Relaxed structures: amorphous SiO2/HfO2 with an oxide layer of 50% B and 50% C

Each slab has the added oxide between SiO2 below and HfO2 above. Learned potentials melted, quenched and relaxed it. DFT then relaxed only its middle, for up to 12 steps.

A slab (B4C4Hf24O110Si24), relaxed in r2SCAN:
166
Lattice="10.5 0 0 0 10.5 0 0 0 29" pbc="T T F"
O 4.412 6.795 5.001
O 7.144 5.593 5.102
O 6.762 8.245 5.141
O 9.366 8.758 5.149
O 7.743 0.365 5.335
O 1.712 7.989 5.331
O 1.966 5.513 5.537
Si 6.051 6.814 5.516
O 9.973 4.476 5.584
Si 2.872 6.86 5.722
Si 7.913 9.271 5.73
O 7.751 3.126 5.88
Si 8.308 4.665 5.906
O 5.55 1.588 6.011
Si 0.274 8.526 5.969
Si 7.18 1.645 6.21
Si 0.908 4.649 6.443
O 0.64 10.018 6.46
O 3.124 0.401 6.561
O 1.903 3.441 6.966
Si 4.538 0.977 7.129
O 5.881 6.712 7.128
O 10.245 7.582 7.169
O 8.402 5.485 7.303
O 3.268 7.054 7.299
Si 1.796 0.036 7.431
O 7.734 9.245 7.378
O 4.245 4.676 7.504
O 7.498 1.3 7.788
O 0.429 5.288 7.875
Si 4.544 6.226 7.886
Si 3.195 3.532 7.978
Si 9.655 6.299 7.954
O 5.365 10.351 7.979
O 4.045 2.17 8.086
O 1.057 1.199 8.326
Si 6.973 10.341 8.337
O 2.264 9.379 8.477
O 4.483 7.258 9.207
Si 2.96 8.087 9.3
O 2.675 4.079 9.435
O 9.054 6.444 9.453
O 2.058 6.743 9.494
Si 0.839 1.074 9.944
O 7.254 10.017 9.876
O 0.008 10.184 10.137
O 8.431 3.968 10.444
Si 2.467 5.419 10.356
O 10.47 2.295 10.54
Si 8.24 5.576 10.593
O 6.653 5.963 10.64
O 2.966 8.799 10.75
O 2.268 0.894 10.757
O 5.287 2.782 10.889
O 3.891 5.647 11.154
O 0.198 7.773 11.229
O 8.053 1.507 11.319
Si 9.098 2.749 11.313
O 1.158 5.254 11.302
Si 7.65 10.453 11.404
Si 5.323 6.366 11.543
Si 10.398 9.318 11.511
Si 2.575 10.057 11.675
O 5.273 7.967 11.753
C 4.896 2.666 11.973
O 9.068 5.93 11.964
Si 0.154 6.348 11.973
O 8.881 9.568 12.014
O 6.396 10.228 12.391
O 1.144 9.823 12.451
O 3.835 10.133 12.686
Si 5.201 9.195 12.818
O 9.355 3.143 12.857
O 5.624 5.745 13
O 4.506 2.55 13.061
O 0.632 6.498 13.497
O 1.909 3.649 13.933
B 6.263 5.431 14.126
O 6.884 4.189 14.234
O 5.284 8.627 14.306
B 10.297 6.324 14.552
C 2.372 2.894 14.653
Hf 8.759 3.589 14.706
O 10.108 5.061 15.118
O 9.567 7.316 15.108
O 6.237 6.154 15.297
O 2.782 2.079 15.389
O 8.618 1.933 15.716
O 4.05 4.71 15.914
O 5.699 2.302 16.016
Hf 5.65 8.023 16.198
O 6.019 10.193 16.185
Hf 4.369 0.756 16.357
Hf 6.051 4.217 16.511
O 8.035 4.642 16.512
O 3.886 6.893 16.47
O 2.958 9.865 16.493
C 3.485 5.67 16.554
Hf 8.921 6.39 16.732
Hf 7.338 1.14 17.006
O 1.198 8.188 16.971
O 7.457 7.71 17.124
O 2.492 5.402 17.319
B 2.22 9.031 17.283
O 5.549 5.129 18.139
O 10.305 5.946 18.095
O 4.77 1.113 18.171
O 7.05 2.78 18.17
O 5.319 8.554 18.206
O 8.04 10.29 18.222
Hf 1.671 6.934 18.539
O 2.597 8.825 18.62
Hf 7.187 8.744 19.094
O 2.258 2.056 19.164
B 7.182 3.476 19.385
O 8.269 4.237 19.652
O 3.39 6.727 19.7
O 8.462 7.3 19.674
C 2.189 3.168 19.764
Hf 4.831 5.409 19.934
Hf 4.223 1.538 20
Hf 9.532 5.755 20.004
Hf 4.241 8.729 19.963
O 3.407 3.654 20.074
O 1.134 3.717 20.177
O 6.084 3.438 20.274
O 0.771 6.829 20.322
O 5.998 10.079 20.263
O 5.883 7.077 20.372
O 3.33 10.441 20.48
O 4.843 1.72 22.021
O 10.097 1.719 21.997
O 4.843 5.219 22.02
O 10.096 5.217 21.997
O 4.842 8.719 22.021
O 10.096 8.718 21.997
O 2.125 1.712 22.206
O 7.37 1.721 22.204
O 2.124 5.214 22.203
O 7.37 5.219 22.205
O 2.125 8.714 22.206
O 7.368 8.72 22.207
Hf 1.011 3.463 22.482
Hf 6.255 3.469 22.503
Hf 1.01 6.964 22.482
Hf 6.255 6.968 22.502
Hf 1.011 10.463 22.485
Hf 6.255 10.47 22.502
Hf 3.591 1.713 23.604
Hf 8.848 1.718 23.585
Hf 3.59 5.213 23.602
Hf 8.848 5.217 23.584
Hf 3.591 8.713 23.604
Hf 8.847 8.718 23.584
O 2.443 3.463 24.02
O 4.886 3.467 23.978
O 7.701 3.47 24.021
O 10.141 3.465 23.953
O 2.443 6.963 24.02
O 4.886 6.965 23.977
O 7.701 6.968 24.019
O 10.14 6.968 23.951
O 2.442 10.463 24.025
O 4.886 10.467 23.977
O 7.699 10.471 24.02
O 10.138 10.468 23.952

A slab (B4C4Hf24O110Si24), relaxed in r2SCAN:
166
Lattice="10.5 0 0 0 10.5 0 0 0 30" pbc="T T F"
O 4.008 6.889 5.488
O 0.987 2.714 5.626
O 1.86 5.415 5.614
O 1.375 8.033 5.672
O 0.278 0.039 5.818
O 5.607 4.732 5.858
O 6.736 7.254 5.873
O 9.162 8.438 6.026
Si 2.464 6.873 6.085
O 5.872 1.86 6.209
Si 0.933 4.253 6.247
Si 5.41 6.345 6.182
Si 0.179 8.973 6.325
O 9.908 4.815 6.353
Si 1.073 1.298 6.478
O 6.916 9.828 6.471
O 2.594 0.757 6.699
Si 6.163 3.413 6.675
O 7.766 3.491 6.694
Si 7.649 8.38 6.663
Si 6.219 0.589 7.206
Si 8.824 4.387 7.494
O 2.664 7.051 7.705
O 1.383 4.031 7.777
O 5.21 6.527 7.781
O 4.829 0.07 7.902
O 0.377 8.959 7.923
O 0.527 1.597 8.007
Si 3.307 0.58 8.154
O 5.564 3.476 8.176
O 8.032 5.595 8.173
O 7.292 1.156 8.318
O 7.77 8.082 8.274
Si 3.836 6.4 8.632
O 9.531 3.603 8.734
O 3.392 2.081 8.776
Si 0.557 3.048 8.756
O 3.46 4.846 8.754
Si 4.21 3.451 9.04
O 2.446 10.055 9.116
Si 7.974 6.794 9.25
Si 1.087 9.152 9.353
Si 7.455 1.091 9.913
O 1.356 7.675 10.025
O 9.347 6.852 10.117
O 4.168 7.072 10.068
O 1.252 3.173 10.198
O 6.764 6.529 10.303
O 6.889 10.098 10.268
O 10.465 9.786 10.366
O 8.925 1.478 10.56
O 4.487 3.531 10.589
O 6.481 2.084 10.742
Si 0.231 6.961 10.98
Si 5.397 6.856 11.123
O 0.697 5.484 11.474
Si 1.175 3.927 11.638
Si 6.708 9.557 11.789
O 5.707 8.271 11.908
Si 9.823 9.477 11.854
Si 9.387 1.823 12.125
Si 4.309 4.072 12.061
O 4.921 5.613 12.108
O 8.242 9.152 12.131
O 0.01 8.026 12.222
Si 6.432 1.959 12.366
O 10.495 3.019 12.358
O 2.671 3.969 12.356
O 3.018 0.464 12.546
O 10.048 0.404 12.645
O 6.151 0.344 12.674
O 7.978 2.231 12.874
O 5.287 3.014 12.908
C 3.356 0.177 13.61
O 3.69 10.376 14.674
O 9.955 1.916 15.326
O 9.06 9.214 15.274
C 0.599 2.07 15.408
O 1.747 2.207 15.465
O 6.183 1.736 15.609
C 8.715 9.899 16.143
C 5.883 0.962 16.413
O 8.343 0.082 17.014
O 8.588 5.514 17.037
O 5.575 0.157 17.218
B 0.734 8.729 17.304
O 0.686 10.001 17.348
O 0.702 7.471 17.417
O 10.485 4.019 17.502
O 6.555 6.726 17.634
B 9.624 4.99 17.76
B 7.453 5.761 17.773
O 4.496 3.221 17.923
B 3.635 2.343 18.433
O 2.277 2.381 18.716
O 7.315 4.905 18.914
O 9.767 5.502 19.125
O 4.232 1.337 19.231
O 6.929 1.829 19.287
O 1.822 5.374 19.318
O 4.556 8.861 19.309
O 7.055 8.951 19.303
O 10.056 1.782 19.369
Hf 0.707 3.609 19.401
O 1.824 8.804 19.4
O 9.797 8.791 19.383
Hf 5.833 3.62 19.498
O 4.756 5.434 19.487
Hf 5.798 7.259 19.462
Hf 0.497 10.436 19.514
Hf 0.714 7.104 19.624
Hf 5.897 0.058 19.672
Hf 8.478 1.851 20.767
Hf 8.494 5.274 20.807
Hf 3.234 5.357 20.818
O 7.329 6.956 20.805
Hf 3.237 8.841 20.843
Hf 8.429 8.814 20.821
O 1.997 0.237 20.886
Hf 3.156 1.841 20.932
O 2.082 3.538 21.041
O 7.35 0.129 21.114
O 7.347 3.608 21.055
O 9.903 3.666 21.134
O 2.116 7.072 21.132
O 9.836 0.032 21.25
O 4.644 3.442 21.173
O 4.617 0.067 21.321
O 9.876 7.002 21.256
O 4.608 7.178 21.292
O 3.485 1.818 22.939
O 8.735 1.821 22.928
O 3.485 5.317 22.94
O 8.739 5.323 22.925
O 3.481 8.825 22.94
O 8.735 8.832 22.925
O 0.767 1.823 23.131
O 6.013 1.819 23.133
O 0.767 5.32 23.127
O 6.013 5.323 23.126
O 0.764 8.824 23.133
O 6.011 8.822 23.127
Hf 4.896 0.071 23.423
Hf 10.15 0.074 23.413
Hf 4.899 3.57 23.42
Hf 10.152 3.57 23.41
Hf 4.898 7.071 23.42
Hf 10.154 7.072 23.409
Hf 2.236 1.819 24.525
Hf 7.49 1.82 24.516
Hf 2.236 5.317 24.523
Hf 7.489 5.323 24.51
Hf 2.235 8.821 24.526
Hf 7.488 8.823 24.512
O 1.089 0.072 24.947
O 3.532 0.07 24.901
O 6.343 0.069 24.945
O 8.784 0.074 24.888
O 1.088 3.571 24.947
O 3.533 3.567 24.896
O 6.344 3.575 24.941
O 8.783 3.573 24.881
O 1.091 7.069 24.941
O 3.533 7.07 24.896
O 6.345 7.073 24.94
O 8.786 7.075 24.878

A slab (B4C4Hf24O110Si24), relaxed in r2SCAN:
166
Lattice="10.5 0 0 0 10.5 0 0 0 30" pbc="T T F"
O 7.545 0.778 5.476
O 10.329 0.141 5.592
O 1.851 8.677 5.704
O 4.796 1.503 5.82
O 2.401 5.958 5.922
O 2.276 0.732 5.97
O 6.737 3.185 5.988
Si 8.825 0.057 6.205
Si 6.364 1.635 6.233
O 4.416 7.71 6.205
O 8.548 8.969 6.2
Si 1.202 10.078 6.298
O 6.147 5.694 6.4
Si 2.773 7.508 6.357
O 2.776 3.269 6.48
Si 3.366 1.736 6.587
O 0.393 4.509 6.936
Si 2.027 4.667 6.89
Si 6.69 4.343 7.101
O 9.346 6.672 7.141
Si 5.548 6.995 7.162
Si 8.456 7.984 7.466
O 8.212 4.478 7.643
O 8.913 0.657 7.737
O 6.854 7.806 7.674
O 6.475 1.238 7.816
Si 9.656 5.201 7.752
O 0.888 9.844 7.888
O 2.497 7.604 7.957
O 3.584 1.217 8.103
O 5.593 3.934 8.243
O 2.55 5.073 8.378
O 4.798 6.534 8.522
Si 7.773 1.135 8.799
O 9.142 8.653 8.77
Si 3.217 6.475 8.868
O 5.324 9.876 9.052
Si 0.05 9.358 9.19
O 10.115 5.268 9.299
Si 4.407 0.715 9.4
O 8.19 2.362 9.719
Si 5.287 3.611 9.81
C 6.402 9.482 9.77
O 7.374 10.411 9.815
O 5.228 1.988 9.987
O 0.811 8.274 10.13
O 10.259 0.097 10.246
O 6.489 8.433 10.32
O 3.893 4.119 10.45
O 3.075 6.837 10.4
O 3.54 0.086 10.631
O 6.573 4.236 10.58
Si 10.3 5.051 10.889
Si 7.793 3.27 11.037
O 1.315 4.539 11.191
O 9.16 4.026 11.435
O 10.064 6.473 11.615
Si 2.843 4.284 11.694
Si 0.446 7.819 11.658
Si 10.06 0.075 11.881
Si 3.212 7.109 11.982
O 5.744 0.072 12.091
Si 4.203 10.048 12.052
O 7.114 2.41 12.219
O 4.159 8.418 12.241
O 8.545 0.386 12.301
O 10.236 9.053 12.398
O 0.706 1.066 12.55
O 2.774 2.872 12.511
O 3.439 5.572 12.546
O 1.768 7.549 12.533
Si 7.049 0.863 12.706
O 3.238 0.306 13.132
Si 2.151 1.511 13.144
O 8.137 6.798 13.972
O 6.742 0.709 14.271
O 1.953 1.828 14.77
C 8.083 7.648 14.764
O 8.677 1.716 15.094
B 7.477 1.129 15.349
O 1.366 4.56 15.254
O 2.783 8.538 15.582
O 8.01 8.5 15.553
C 1.668 8.848 15.628
O 9.749 3.674 15.652
O 0.555 9.181 15.662
C 2.736 2.077 15.798
B 0.101 4.729 15.811
B 9.56 2.36 15.934
B 2.549 4.595 15.891
O 3.196 3.267 16.02
O 3.193 5.593 16.463
O 10.233 5.849 16.454
O 6.944 0.988 16.576
O 3.03 1.153 16.588
O 10.159 1.698 16.958
O 1.498 7.275 18.26
O 4.938 9.745 18.288
O 8.538 9.77 18.327
Hf 6.739 0.383 18.407
O 5.013 4.593 18.41
O 8.462 4.604 18.413
O 1.438 4.707 18.371
Hf 3.212 6.038 18.445
Hf 10.21 6.045 18.437
O 5.075 7.061 18.35
O 8.345 7.084 18.368
O 1.467 10.234 18.509
Hf 3.414 0.551 18.633
Hf 10.043 0.627 18.628
Hf 6.727 5.877 18.803
O 5.274 1.669 19.024
O 8.104 1.666 19.179
O 2.949 2.286 19.544
O 10.46 2.249 19.774
Hf 1.458 8.592 19.841
Hf 4.802 3.388 19.892
Hf 8.642 3.394 19.929
Hf 4.997 8.439 19.902
Hf 8.471 8.465 19.907
Hf 1.454 3.561 19.952
O 10.247 7.442 20.027
O 3.208 7.456 20.056
O 6.713 7.225 20.3
O 6.718 9.817 20.311
O 6.72 4.38 20.353
O 3.223 4.739 20.356
O 10.223 4.756 20.377
O 10.166 9.93 20.391
O 3.303 9.975 20.361
O 1.474 3.5 22.045
O 4.975 3.5 22.042
O 8.478 3.502 22.04
O 1.467 8.752 22.037
O 4.976 8.75 22.037
O 8.486 8.752 22.037
O 1.474 0.779 22.232
O 4.976 0.775 22.233
O 8.477 0.778 22.229
O 1.473 6.026 22.233
O 4.974 6.025 22.234
O 8.475 6.028 22.229
Hf 3.222 4.911 22.527
Hf 6.725 4.912 22.524
Hf 10.223 4.909 22.525
Hf 3.223 10.164 22.521
Hf 6.728 10.163 22.519
Hf 10.226 10.159 22.523
Hf 1.474 2.245 23.627
Hf 4.976 2.247 23.624
Hf 8.477 2.245 23.623
Hf 1.472 7.498 23.622
Hf 4.975 7.497 23.621
Hf 8.477 7.497 23.62
O 3.225 1.099 24.048
O 6.726 1.098 24.047
O 10.225 1.094 24.05
O 3.225 3.54 24
O 6.727 3.539 23.995
O 10.221 3.537 23.999
O 6.725 6.35 24.048
O 10.222 6.346 24.049
O 3.223 6.351 24.049
O 3.221 8.791 23.989
O 6.728 8.79 23.989
O 10.226 8.789 24

A slab (B4C4Hf24O110Si24), relaxed in r2SCAN:
166
Lattice="10.5 0 0 0 10.5 0 0 0 29" pbc="T T F"
O 3.939 5.173 5.037
O 6.318 6.711 5.014
O 8.316 8.392 5.193
O 9.181 1.003 5.334
O 1.421 1.264 5.268
O 1.202 4.577 5.332
O 3.978 0.631 5.469
O 8.992 4.563 5.531
O 10.44 6.802 5.54
O 5.67 9.144 5.501
O 0.269 9.429 5.469
O 6.534 1.057 5.693
Si 5.37 5.598 5.706
Si 6.825 8.054 5.775
Si 0.126 0.5 5.852
O 6.305 4.277 5.862
Si 2.709 4.539 5.925
Si 9.786 8.22 5.899
Si 10.389 5.257 6.013
Si 5.329 0.082 6.143
Si 2.78 1.459 6.137
O 3.137 3.019 6.222
Si 7.97 1.132 6.416
Si 7.769 4.099 6.521
O 8.038 2.604 7.051
O 4.993 6.322 7.106
O 2.613 5.385 7.309
O 7.034 8.044 7.404
O 0.086 0.824 7.464
O 9.595 8.329 7.514
O 8.042 10.459 7.528
O 2.591 0.856 7.638
O 10.423 5.112 7.648
O 5.168 0.045 7.766
O 7.86 4.992 7.87
Si 3.793 6.082 8.15
Si 8.206 8.943 8.093
Si 1.27 0.757 8.565
Si 9.235 4.966 8.74
O 3.301 7.436 8.881
O 4.402 5.072 9.251
Si 5.114 0.276 9.36
O 1.152 9.86 9.37
O 9.403 3.616 9.631
O 1.317 1.923 9.683
O 8.165 8.883 9.683
O 9.118 6.175 9.813
O 6.623 0.589 9.873
O 4.313 1.624 9.861
O 4.53 9.425 10.095
Si 3.671 8.05 10.348
O 6.677 5.617 10.646
Si 5.088 5.387 10.68
Si 1.114 9.501 10.958
Si 8.168 5.991 11.136
Si 9.277 3.313 11.232
O 4.434 6.834 11.154
O 2.33 8.448 11.19
Si 1.455 1.908 11.312
Si 4.447 2.396 11.318
Si 8.553 8.868 11.253
Si 7.063 0.979 11.389
O 8.191 2.132 11.431
O 10.166 8.948 11.396
O 4.844 3.976 11.456
O 1.319 0.369 11.806
O 0.223 2.839 11.829
O 2.905 2.395 11.864
O 8.783 4.704 11.937
O 8.14 7.427 11.89
O 7.754 10.104 11.976
O 5.663 1.55 12.066
O 2.223 5.644 13.126
O 6.731 5.821 13.866
C 2.568 5.169 14.105
O 2.998 9.979 14.428
C 3.649 9.037 14.592
O 4.261 8.065 14.731
C 6.742 6.234 14.937
O 9.421 8.475 14.858
O 2.976 4.678 15.075
C 10.149 9.283 15.267
O 0.385 10.128 15.634
O 9.427 4.889 15.652
B 8.683 3.745 15.913
O 7.335 3.758 15.979
O 6.732 6.727 15.99
O 9.305 2.524 16.142
O 0.75 6.466 16.139
O 1.159 2.809 16.225
O 5.342 0.251 16.446
O 4.652 2.724 16.419
B 10.308 5.561 16.459
B 0.02 2.26 16.687
B 4.664 1.35 16.965
Hf 2.828 3.384 17.044
O 3.211 1.178 17.524
Hf 6.41 3.515 17.737
O 0.075 1.395 17.795
O 2.576 5.246 17.784
O 5.165 5.183 17.939
O 10.271 5.317 17.851
O 7.713 8.506 17.854
O 2.536 8.598 17.907
O 0.054 8.683 18
Hf 1.347 6.882 18.139
O 5.195 8.421 18.066
Hf 6.354 10.069 18.096
O 5.511 1.615 18.264
O 7.641 5.075 18.331
Hf 1.428 10.264 18.268
Hf 6.603 6.822 18.405
O 7.933 2.596 18.641
O 2.912 3.2 19.078
O 8.098 10.473 19.293
Hf 9.133 8.705 19.401
Hf 9.316 1.625 19.52
Hf 3.894 5.092 19.495
Hf 4.019 1.605 19.638
Hf 9.232 5.207 19.57
Hf 3.858 8.557 19.562
O 2.832 6.834 19.696
O 2.804 10.39 19.728
O 8.123 6.975 19.787
O 0.122 6.798 19.877
O 5.316 10.242 19.901
O 0.119 10.381 19.905
O 5.221 3.429 19.989
O 10.203 3.417 19.996
O 5.327 6.8 19.982
O 1.809 1.605 21.563
O 7.06 1.605 21.565
O 1.81 5.114 21.561
O 7.06 5.111 21.564
O 1.811 8.612 21.562
O 7.06 8.611 21.564
O 4.532 1.615 21.758
O 9.782 1.616 21.758
O 4.533 5.114 21.759
O 9.781 5.115 21.757
O 4.532 8.614 21.757
O 9.784 8.613 21.758
Hf 0.395 3.366 22.047
Hf 0.398 6.864 22.045
Hf 5.647 6.865 22.048
Hf 0.398 10.364 22.046
Hf 5.648 10.364 22.047
Hf 5.647 3.365 22.051
Hf 3.062 1.611 23.147
Hf 8.312 1.612 23.149
Hf 3.061 5.113 23.147
Hf 8.312 5.113 23.149
Hf 3.062 8.613 23.147
Hf 8.314 8.612 23.148
O 1.769 3.365 23.517
O 7.019 3.363 23.522
O 1.768 6.866 23.519
O 7.019 6.867 23.52
O 1.768 10.364 23.519
O 7.019 10.365 23.52
O 4.209 3.363 23.575
O 9.46 3.365 23.574
O 4.209 6.863 23.572
O 9.461 6.862 23.573
O 4.209 10.364 23.571
O 9.46 10.363 23.571

A slab (B4C4Hf24O110Si24), relaxed in r2SCAN:
166
Lattice="10.5 0 0 0 10.5 0 0 0 30" pbc="T T F"
O 1.486 5.811 5.44
O 1.448 0.438 5.733
O 2.027 2.975 5.696
O 0.643 8.482 5.796
O 9.312 0.175 6.114
O 3.98 1.221 6.111
O 10.128 4.132 6.192
Si 1.259 4.335 6.153
O 6.756 0.891 6.276
Si 1.515 7.2 6.349
Si 2.407 1.551 6.429
O 5.111 9.277 6.357
Si 0.287 9.986 6.355
O 3.102 7.544 6.562
Si 5.26 0.381 6.682
Si 8.188 0.898 7.088
Si 4.492 8.036 7.24
O 8.543 2.497 7.415
Si 9.067 4.085 7.448
O 7.865 5.227 7.369
O 5.612 6.841 7.436
O 1.867 4.511 7.656
O 0.76 6.857 7.755
O 0.387 9.993 7.979
O 2.063 1.444 8.059
Si 6.961 6.324 8.235
O 5.217 0.581 8.282
O 8.077 10.421 8.434
Si 0.943 5.465 8.576
O 10.018 4.666 8.699
O 7.754 7.709 8.667
O 4.125 8.691 8.697
Si 0.948 0.635 8.98
Si 7.732 9.162 9.372
Si 4.861 9.972 9.39
O 10.165 1.559 9.493
O 6.573 5.433 9.541
O 6.272 9.419 9.975
O 8.274 3.381 10.1
O 1.467 5.737 10.082
O 1.651 0.378 10.391
Si 6.979 4.253 10.578
O 8.799 9.102 10.565
Si 9.373 2.321 10.709
O 5.705 3.226 10.724
O 1.851 8.264 10.675
O 4.136 10.336 10.729
Si 2.098 6.72 11.202
Si 2.861 0.438 11.451
O 8.441 1.378 11.647
O 3.538 6.053 11.628
O 10.492 2.959 11.69
O 3.44 1.897 11.854
Si 4.94 2.562 12
O 7.341 4.94 11.993
Si 1.306 8.755 12.188
Si 8.779 8.85 12.157
O 8.46 7.31 12.47
O 5.948 1.46 12.638
O 10.317 9.233 12.55
O 2.322 9.963 12.646
O 1.887 4.431 12.68
O 1.483 7.191 12.704
Si 3.386 4.955 12.825
Si 7.486 0.927 12.871
O 4.553 3.861 12.906
O 7.695 9.809 12.908
Si 0.371 3.88 12.98
O 9.801 5.104 12.959
Si 8.329 5.778 12.977
O 4.947 8.387 13.328
O 7.931 1.54 14.284
O 3.565 5.745 14.278
C 4.39 8.433 14.345
O 0.491 3.127 14.387
O 7.598 5.803 14.42
O 3.856 0.707 15.207
O 0.75 10.401 15.201
C 4.05 1.833 15.408
O 3.819 8.44 15.367
B 3.692 5.579 15.537
B 7.886 1.663 15.646
O 4.233 2.963 15.59
B 8.036 5.302 15.644
O 9.272 4.797 15.751
O 8.81 8.806 15.938
C 1.121 9.748 16.063
C 7.7 8.651 16.234
O 9.046 1.965 16.332
Hf 0.024 3.364 16.316
O 6.805 1.543 16.463
O 6.591 8.492 16.514
O 7.203 5.343 16.725
O 3.768 5.526 16.75
O 1.491 9.045 16.929
O 1.502 2.225 17.141
O 1.06 5.112 17.204
B 0.46 6.039 17.973
O 9.647 6.404 18.12
Hf 7.771 1.86 18.253
O 9.332 3.497 18.343
O 8.776 0.228 18.516
O 3.914 3.433 18.518
Hf 7.761 5.219 18.61
O 3.223 0.031 18.715
Hf 2.982 5.273 18.725
O 3.826 7.232 18.744
Hf 2.411 2.024 18.833
O 1.312 6.663 18.928
Hf 2.43 8.661 19.049
O 5.72 5.37 19.179
O 5.964 1.436 19.31
O 7.133 3.488 19.439
O 1.578 3.912 19.542
O 7.587 6.954 19.624
O 0.559 8.927 19.685
O 5.911 9.002 19.769
O 0.812 1.497 19.918
Hf 4.813 0.059 20.119
Hf 9.856 0.07 20.122
Hf 5.204 3.464 20.056
Hf 5.4 7.151 20.103
Hf 9.614 7.263 20.065
Hf 10.247 3.391 20.16
O 9.273 5.242 20.546
O 3.755 1.899 20.646
O 3.761 5.268 20.619
O 8.892 1.865 20.651
O 3.465 8.856 20.702
O 8.776 8.927 20.733
O 4.9 0.086 22.278
O 10.146 0.096 22.267
O 4.904 3.589 22.276
O 10.148 3.593 22.27
O 4.904 7.081 22.281
O 10.151 7.09 22.271
O 2.373 0.081 22.462
O 7.619 0.096 22.47
O 2.373 3.581 22.464
O 7.621 3.598 22.475
O 2.377 7.08 22.469
O 7.622 7.093 22.474
Hf 3.489 1.833 22.756
Hf 8.735 1.846 22.755
Hf 3.491 5.329 22.759
Hf 8.737 5.345 22.759
Hf 3.49 8.832 22.761
Hf 8.734 8.845 22.753
Hf 0.899 0.084 23.85
Hf 6.151 0.091 23.864
Hf 0.901 3.582 23.854
Hf 6.15 3.591 23.866
Hf 0.902 7.082 23.855
Hf 6.152 7.089 23.868
O 4.857 1.841 24.233
O 10.107 1.841 24.227
O 4.854 5.333 24.241
O 10.105 5.339 24.232
O 4.853 8.838 24.24
O 10.104 8.845 24.224
O 2.049 1.83 24.277
O 7.299 1.843 24.286
O 2.046 5.329 24.278
O 7.299 5.345 24.292
O 2.045 8.831 24.278
O 7.296 8.843 24.283

A slab (B4C4Hf24O110Si24), relaxed in r2SCAN:
166
Lattice="10.5 0 0 0 10.5 0 0 0 30" pbc="T T F"
O 3.78 10.468 5.416
O 1.109 0.936 5.495
O 9.047 0.356 5.706
O 6.567 9.819 5.675
O 8.426 7.992 5.834
Si 2.573 0.771 6.176
Si 8.095 9.594 6.207
Si 10.237 1.318 6.33
O 10.096 2.97 6.34
O 6.473 6.124 6.332
Si 5.128 10.182 6.341
O 3.135 2.263 6.515
O 8.878 5.301 6.579
Si 7.968 6.648 6.689
O 5.051 3.951 6.86
O 5.435 1.147 7.022
O 4.681 8.892 7.226
Si 4.541 2.48 7.311
Si 9.962 4.317 7.303
Si 5.628 5.337 7.483
O 0.673 5.413 7.582
O 2.347 10.496 7.612
O 8.275 9.634 7.82
O 10.433 0.871 7.885
O 2.32 7.533 8.001
O 4.578 6.407 8.091
Si 3.906 7.888 8.239
O 7.896 7.128 8.258
Si 0.96 6.769 8.476
O 10.276 7.886 8.464
Si 1.273 0.52 8.716
O 9.624 3.639 8.749
O 6.603 4.826 8.681
Si 8.754 8.41 8.772
O 4.354 2.448 8.917
O 1.84 1.902 9.346
O 2.81 4.431 9.635
O 4.077 8.695 9.614
Si 3.073 2.836 9.816
O 1.03 9.932 9.86
O 1.092 6.33 10.039
Si 9.254 3.38 10.318
Si 6.831 5.139 10.32
O 8.542 8.858 10.251
O 8.362 4.687 10.676
Si 2.359 5.587 10.693
O 8.348 2.074 10.831
O 6.542 6.613 10.888
O 3.521 6.647 11.023
Si 3.865 8.224 11.136
O 0.128 3.138 11.188
O 3.291 2.615 11.404
O 5.898 4.202 11.36
Si 1.206 9.736 11.461
Si 8.947 8.85 11.802
O 2.657 9.107 11.78
O 5.21 8.415 11.962
O 0.054 8.719 11.989
O 0.992 0.693 12.11
O 2.069 4.903 12.108
Si 8.288 1.373 12.319
O 8.492 10.301 12.293
Si 6.451 7.431 12.432
Si 0.45 2.171 12.494
O 8.103 7.685 12.476
Si 2.81 3.572 12.64
Si 5.651 4.433 12.944
O 6.939 1.54 13.188
O 9.504 2.019 13.213
O 5.962 6.009 13.333
O 1.621 2.8 13.419
O 4.159 4.002 13.427
O 4.135 0.846 13.845
O 6.617 3.689 14.017
O 6.385 8.231 14.002
O 1.773 7.33 14.194
B 6.765 2.36 14.254
C 3.825 10.366 14.299
C 0.89 7.91 14.661
O 0.018 8.524 15.117
Hf 6.214 6.959 15.346
O 6.767 1.915 15.541
O 10.342 5.429 15.738
O 8.052 6.353 15.687
O 4.221 6.332 15.795
B 9.029 5.461 15.968
B 6.934 0.9 16.421
O 1.414 2.8 16.427
O 5.745 4.893 16.426
O 5.887 10.414 16.445
C 4.486 5.295 16.476
O 8.666 4.36 16.845
O 5.981 8.28 17.059
O 3.632 4.681 17.18
O 7.92 0.762 17.287
Hf 0.248 4.18 17.303
C 5.794 9.475 17.352
B 2.111 2.329 17.46
O 2.768 1.163 17.6
Hf 7.117 4.549 18.112
O 2.038 3.23 18.645
O 0.434 5.62 18.578
O 5.442 9.835 18.558
O 10.065 2.705 18.772
O 5.404 5.611 18.863
O 10.057 10.068 18.884
Hf 8.874 1.098 19.027
O 7.278 2.833 19.022
O 4.581 2.472 19.173
Hf 3.469 0.446 19.294
Hf 3.837 4.299 19.276
O 2.448 9.287 19.51
O 7.858 5.486 19.584
O 2.691 5.842 20.303
O 7.487 7.991 20.33
O 7.396 0.688 20.389
Hf 0.824 2.77 20.418
Hf 0.6 6.085 20.432
Hf 0.767 9.781 20.386
O 2.079 1.159 20.478
Hf 6.069 2.342 20.532
Hf 6.329 6.339 20.537
Hf 6.297 9.439 20.58
O 10.095 1.111 20.949
O 2.426 4.513 20.884
O 10.477 7.93 20.931
O 4.87 0.689 20.959
O 5.234 4.292 20.97
O 10.185 4.392 21.037
O 4.995 7.919 20.996
O 0.899 2.644 22.63
O 6.152 2.644 22.635
O 0.902 6.14 22.628
O 6.152 6.145 22.636
O 0.901 9.641 22.629
O 6.155 9.641 22.634
O 3.627 2.646 22.831
O 8.872 2.645 22.823
O 3.625 6.147 22.83
O 8.875 6.147 22.823
O 3.624 9.648 22.831
O 8.876 9.645 22.823
Hf 4.74 0.896 23.123
Hf 9.99 0.896 23.111
Hf 4.741 4.398 23.12
Hf 9.989 4.396 23.109
Hf 4.739 7.898 23.122
Hf 9.991 7.896 23.11
Hf 2.153 2.645 24.216
Hf 7.406 2.643 24.217
Hf 2.153 6.143 24.216
Hf 7.408 6.146 24.217
Hf 2.151 9.645 24.217
Hf 7.408 9.642 24.217
O 0.86 0.895 24.584
O 3.3 0.896 24.646
O 6.114 0.894 24.592
O 8.556 0.894 24.639
O 0.859 4.396 24.584
O 3.301 4.396 24.644
O 6.113 4.398 24.592
O 8.554 4.396 24.636
O 0.859 7.896 24.584
O 3.299 7.896 24.645
O 6.113 7.9 24.592
O 8.556 7.894 24.64
